Relaxed structures from a DFT study of NBN adsorbed on Mo(110)

They can include metastable forms and reference structures, such as a clean host or a free molecule. Learned potentials proposed many of the starting structures, and made any amorphous part.

A slab (BMo64N2), relaxed in rev-vdW-DF2 with the first 32 atoms held:
67
Lattice="10.9074 0 0 -3.6358 10.2836 0 0 0 22.5" pbc="T T F"
Mo 0 0 6
Mo 2.727 0 6
Mo 5.454 0 6
Mo 8.181 0 6
Mo -0.909 2.571 6
Mo 1.818 2.571 6
Mo 4.545 2.571 6
Mo 7.272 2.571 6
Mo -1.818 5.142 6
Mo 0.909 5.142 6
Mo 3.636 5.142 6
Mo 6.363 5.142 6
Mo -2.727 7.713 6
Mo 0 7.713 6
Mo 2.727 7.713 6
Mo 5.454 7.713 6
Mo 0.909 1.285 8.226
Mo 3.636 1.285 8.226
Mo 6.363 1.285 8.226
Mo 9.089 1.285 8.226
Mo 0 3.856 8.226
Mo 2.727 3.856 8.226
Mo 5.454 3.856 8.226
Mo 8.181 3.856 8.226
Mo -0.909 6.427 8.226
Mo 1.818 6.427 8.226
Mo 4.545 6.427 8.226
Mo 7.272 6.427 8.226
Mo -1.818 8.998 8.226
Mo 0.909 8.998 8.226
Mo 3.636 8.998 8.226
Mo 6.363 8.998 8.226
Mo 2.732 0.004 10.448
Mo -2.713 7.707 10.447
Mo -0.002 7.711 10.449
Mo 2.72 7.681 10.44
Mo 0.01 0.001 10.462
Mo 5.44 0.013 10.455
Mo 8.185 0.005 10.49
Mo -0.889 2.57 10.453
Mo 1.824 2.57 10.469
Mo 4.543 2.578 10.453
Mo 7.282 2.564 10.49
Mo 0.907 5.132 10.468
Mo 3.646 5.126 10.454
Mo 6.35 5.143 10.477
Mo 9.09 5.133 10.456
Mo 5.437 7.707 10.497
Mo 0.924 1.27 12.593
Mo 3.659 1.294 12.609
Mo -0.018 3.809 12.589
Mo 8.199 3.842 12.602
Mo 2.772 3.89 12.6
Mo 5.454 3.92 12.62
Mo -0.891 6.415 12.608
Mo 1.829 6.419 12.56
Mo 7.377 6.358 12.598
Mo -1.796 8.982 12.61
Mo 0.86 9.002 12.591
Mo 3.46 9.012 12.598
Mo 9.079 1.23 12.701
Mo 6.284 1.358 12.685
Mo 6.511 8.923 12.658
Mo 4.628 6.544 12.754
N 7.592 0.376 13.949
N 4.912 8.235 13.962
B 4.961 9.662 14.148

A slab (BMo64N2), relaxed in rev-vdW-DF2 with the first 32 atoms held:
67
Lattice="10.9074 0 0 -3.6358 10.2836 0 0 0 22.5" pbc="T T F"
Mo 0 0 6
Mo 2.727 0 6
Mo 5.454 0 6
Mo 8.181 0 6
Mo -0.909 2.571 6
Mo 1.818 2.571 6
Mo 4.545 2.571 6
Mo 7.272 2.571 6
Mo -1.818 5.142 6
Mo 0.909 5.142 6
Mo 3.636 5.142 6
Mo 6.363 5.142 6
Mo -2.727 7.713 6
Mo 0 7.713 6
Mo 2.727 7.713 6
Mo 5.454 7.713 6
Mo 0.909 1.285 8.226
Mo 3.636 1.285 8.226
Mo 6.363 1.285 8.226
Mo 9.089 1.285 8.226
Mo 0 3.856 8.226
Mo 2.727 3.856 8.226
Mo 5.454 3.856 8.226
Mo 8.181 3.856 8.226
Mo -0.909 6.427 8.226
Mo 1.818 6.427 8.226
Mo 4.545 6.427 8.226
Mo 7.272 6.427 8.226
Mo -1.818 8.998 8.226
Mo 0.909 8.998 8.226
Mo 3.636 8.998 8.226
Mo 6.363 8.998 8.226
Mo 5.439 0 10.446
Mo 8.141 0.028 10.428
Mo 7.267 2.585 10.445
Mo -0.001 0.015 10.466
Mo 2.715 0.009 10.472
Mo -0.894 2.572 10.475
Mo 1.817 2.579 10.458
Mo 4.538 2.576 10.47
Mo -1.795 5.128 10.451
Mo 0.921 5.133 10.46
Mo 3.628 5.141 10.459
Mo 6.351 5.15 10.472
Mo -2.72 7.708 10.48
Mo 0.021 7.695 10.451
Mo 2.73 7.698 10.475
Mo 5.44 7.709 10.466
Mo 3.616 1.275 12.577
Mo 6.337 1.303 12.631
Mo 8.96 1.369 12.598
Mo 0.022 3.78 12.605
Mo 2.711 3.866 12.616
Mo 5.457 3.877 12.576
Mo 8.173 3.879 12.623
Mo -0.838 6.376 12.614
Mo 1.899 6.432 12.606
Mo 0.885 8.997 12.622
Mo 3.514 9.092 12.599
Mo 6.126 9.165 12.586
Mo 0.821 1.114 12.746
Mo 7.436 6.38 12.651
Mo 4.675 6.568 12.745
Mo -1.719 8.859 12.65
N 6.205 7.488 13.955
N -3.174 9.648 13.956
B 7.421 8.248 14.136
